Relaxed structures from a DFT study of a vacancy of Si next to interstitial H in SiGe (F-43m); an ordered alloy

They can include metastable forms, forms that only their symmetry keeps from distorting, and reference structures, such as a clean host or a free molecule. Many lattices were held, and may come from another functional. Learned potentials proposed many of the starting structures, and made any amorphous part.

A supercell with the defect (108 Ge, 1 H and 107 Si atoms, charge +1), relaxed in r2SCAN:
216
Lattice="-0.0001 0 -16.6403 16.6402 0 0.0001 0 -16.6402 0" pbc="T T T"
Ge 2.781 -13.871 -16.636
Ge 13.881 -13.894 -16.614
Ge 0.026 -11.107 -16.615
Ge 0.004 -0.008 -16.636
Si 1.389 -15.256 -15.252
Si 6.936 -15.253 -15.254
Si 4.164 -12.481 -15.251
Si 9.707 -12.478 -15.258
Si 6.947 -9.712 -15.271
Si 12.482 -9.709 -15.255
Si 4.16 -6.936 -15.258
Si 9.715 -6.941 -15.263
Si 15.251 -6.934 -15.257
Si 1.386 -4.163 -15.254
Si 6.936 -4.163 -15.258
Si 12.486 -4.173 -15.269
Si 4.161 -1.388 -15.254
Si 9.71 -1.386 -15.258
Si 15.254 -1.39 -15.251
Si 12.481 -15.265 -15.242
Si 15.26 -12.487 -15.243
Si 1.398 -9.708 -15.243
Ge 0.004 -13.871 -13.86
Ge 5.55 -13.868 -13.865
Ge 11.096 -13.865 -13.87
Ge 2.779 -11.095 -13.862
Ge 8.323 -11.093 -13.87
Ge 13.87 -11.096 -13.867
Ge -0.002 -8.323 -13.87
Ge 5.551 -8.319 -13.875
Ge 11.097 -8.324 -13.869
Ge 2.773 -5.55 -13.868
Ge 13.866 -5.55 -13.87
Ge 8.321 -5.548 -13.873
Ge 0 -2.777 -13.865
Ge 5.548 -2.775 -13.869
Ge 11.092 -2.777 -13.874
Ge 2.776 -0.002 -13.865
Ge 8.323 0 -13.869
Ge 13.868 -0.005 -13.861
Si 4.161 -15.253 -12.479
Si 15.254 -15.256 -12.477
Si 9.709 -15.249 -12.481
Si 1.389 -12.481 -12.477
Si 6.935 -12.478 -12.48
Si 12.48 -12.479 -12.481
Si 4.162 -9.712 -12.478
Si 9.706 -9.705 -12.482
Si 15.252 -9.707 -12.481
Si 1.383 -6.936 -12.481
Si 6.931 -6.934 -12.487
Si 12.478 -6.933 -12.482
Si 4.158 -4.161 -12.482
Si 9.707 -4.158 -12.487
Si 15.251 -4.162 -12.479
Si 1.386 -1.388 -12.479
Si 6.935 -1.385 -12.483
Si 12.485 -1.389 -12.478
Ge 11.092 -16.634 -11.091
Ge 2.775 -13.868 -11.09
Ge 8.323 -13.864 -11.092
Ge 13.867 -13.864 -11.093
Ge 5.55 -11.094 -11.091
Ge 11.095 -11.091 -11.097
Ge 16.638 -11.094 -11.093
Ge 2.766 -8.319 -11.09
Ge 8.317 -8.318 -11.1
Ge 13.864 -8.322 -11.097
Ge 5.543 -5.546 -11.097
Ge 11.091 -5.544 -11.099
Ge 16.637 -5.55 -11.091
Ge 2.772 -2.775 -11.093
Ge 8.319 -2.77 -11.097
Ge 13.866 -2.777 -11.091
Ge 0 -0.002 -11.09
Ge 5.548 0.001 -11.093
Si 1.386 -15.253 -9.704
Si 6.936 -15.249 -9.705
Si 12.486 -15.239 -9.695
Si 4.161 -12.478 -9.705
Si 9.712 -12.471 -9.702
Si 15.254 -12.481 -9.707
Si 1.37 -9.712 -9.693
Si 6.931 -9.698 -9.709
Si 12.475 -9.702 -9.707
Si 4.153 -6.934 -9.709
Si 9.693 -6.92 -9.724
Si 15.244 -6.939 -9.702
Si 1.382 -4.163 -9.705
Si 6.928 -4.155 -9.712
Si 12.472 -4.158 -9.709
Si 4.158 -1.385 -9.706
Si 9.707 -1.38 -9.709
Si 15.251 -1.388 -9.705
Ge 8.321 -16.635 -8.32
Ge 13.866 -16.638 -8.317
Ge 5.549 -13.864 -8.318
Ge 16.638 -13.865 -8.317
Ge 11.092 -13.841 -8.296
Ge 2.77 -11.093 -8.317
Ge 8.314 -11.094 -8.326
Ge 13.865 -11.092 -8.324
Ge 5.541 -8.318 -8.323
Ge 11.076 -8.303 -8.346
Ge 16.611 -8.319 -8.293
Ge 2.768 -5.548 -8.319
Ge 8.314 -5.541 -8.327
Ge 13.867 -5.541 -8.325
Ge 5.543 -2.77 -8.322
Ge 11.091 -2.767 -8.324
Ge 16.637 -2.776 -8.317
Ge 2.772 0 -8.317
Si 15.251 -15.25 -6.933
Si 4.159 -15.249 -6.931
Si 9.714 -15.245 -6.926
Si 1.383 -12.478 -6.933
Si 6.938 -12.471 -6.928
Si 12.49 -12.425 -6.885
Si 4.158 -9.705 -6.935
Si 9.695 -9.674 -6.945
Si 15.194 -9.717 -6.882
Si 1.377 -6.941 -6.926
Si 6.916 -6.92 -6.948
Si 12.447 -6.921 -6.945
Si 4.154 -4.158 -6.933
Si 15.244 -4.165 -6.928
Si 9.692 -4.142 -6.948
Si 1.382 -1.386 -6.931
Si 6.931 -1.38 -6.933
Si 12.478 -1.385 -6.935
Ge 8.294 -8.303 -5.564
Ge 11.075 -5.52 -5.565
Ge 5.55 -16.634 -5.549
Ge 16.638 -16.638 -5.544
Ge 2.77 -13.865 -5.544
Ge 13.869 -13.861 -5.538
Ge 8.344 -13.841 -5.548
Ge 5.544 -11.091 -5.545
Ge 16.633 -11.096 -5.537
Ge 11.105 -10.97 -5.535
Ge 2.772 -8.324 -5.544
Ge 13.737 -8.334 -5.529
Ge 16.613 -5.572 -5.548
Ge 5.541 -5.543 -5.549
Ge 2.766 -2.777 -5.548
Ge 8.316 -2.767 -5.549
Ge 13.864 -2.77 -5.545
Ge 11.097 0.001 -5.543
Si 1.398 -15.265 -4.159
Si 12.482 -15.253 -4.158
Si 6.946 -15.239 -4.155
Si 4.159 -12.479 -4.16
Si 1.386 -9.709 -4.158
Si 6.933 -9.702 -4.165
Si 4.158 -6.933 -4.162
Si 9.696 -6.922 -4.193
Si 1.371 -4.173 -4.154
Si 6.932 -4.158 -4.169
Si 12.475 -4.16 -4.165
Si 4.162 -1.389 -4.155
Si 9.706 -1.385 -4.162
Si 15.252 -1.386 -4.16
Si 15.29 -12.517 -4.144
Si 9.755 -12.425 -4.15
Si 15.197 -6.982 -4.149
H 13.061 -10.294 -3.58
Ge 11.113 -8.335 -2.905
Ge 8.324 -16.638 -2.774
Ge 0.027 -13.894 -2.759
Ge 5.548 -13.864 -2.774
Ge 11.103 -13.861 -2.771
Ge 2.774 -11.097 -2.771
Ge 8.316 -11.092 -2.776
Ge 5.544 -8.322 -2.776
Ge 16.634 -8.329 -2.771
Ge 2.771 -5.55 -2.774
Ge 8.315 -5.542 -2.774
Ge 13.865 -5.542 -2.775
Ge 5.549 -2.777 -2.774
Ge 11.095 -2.77 -2.776
Ge 16.638 -2.774 -2.773
Ge 2.779 -0.005 -2.772
Ge 13.87 -0.001 -2.77
Ge 13.949 -11.178 -2.691
Si 4.164 -15.256 -1.386
Si 9.708 -15.25 -1.389
Si 15.26 -15.265 -1.38
Si 1.397 -12.487 -1.38
Si 6.933 -12.481 -1.386
Si 12.496 -12.517 -1.351
Si 4.16 -9.707 -1.388
Si 9.759 -9.717 -1.447
Si 15.289 -9.723 -1.352
Si 12.491 -6.982 -1.444
Si 1.383 -6.934 -1.389
Si 6.939 -6.939 -1.396
Si 4.161 -4.162 -1.389
Si 9.712 -4.165 -1.396
Si 15.255 -4.159 -1.386
Si 1.389 -1.39 -1.386
Si 6.936 -1.388 -1.389
Si 12.48 -1.386 -1.388
Ge 11.097 -16.638 -0.002
Ge 8.323 -13.865 -0.002
Ge 5.548 -11.094 -0.003
Ge 11.103 -11.096 -0.007
Ge 2.771 -8.323 -0.002
Ge 8.348 -8.319 -0.03
Ge 13.869 -8.329 -0.007
Ge 11.093 -5.573 -0.028
Ge 5.549 -5.55 -0.003
Ge 16.638 -5.55 -0.002
Ge 2.775 -2.777 0
Ge 8.323 -2.776 -0.003
Ge 13.867 -2.774 -0.002
Ge 5.55 -0.002 0
